Relaxed structures from a DFT study of gaseous HNMe2; name: dimethylamine

They can include metastable forms and fragments. An ion may have rearranged or come apart. Learned potentials proposed many of the starting structures.

The cation of the molecule with SMILES CNC (2 C, 7 H and 1 N atoms, charge +1, doublet), relaxed in ωB97X-D3(BJ):
10
pbc="F F F"
C -1.226 0.196 -0.284
N -0.038 -0.526 0.062
C 1.247 0.079 0.256
H -0.965 1.164 -0.711
H -1.805 0.355 0.64
H -1.839 -0.401 -0.962
H -0.11 -1.537 0.169
H 1.128 1.129 0.521
H 1.797 0.016 -0.698
H 1.811 -0.476 1.007
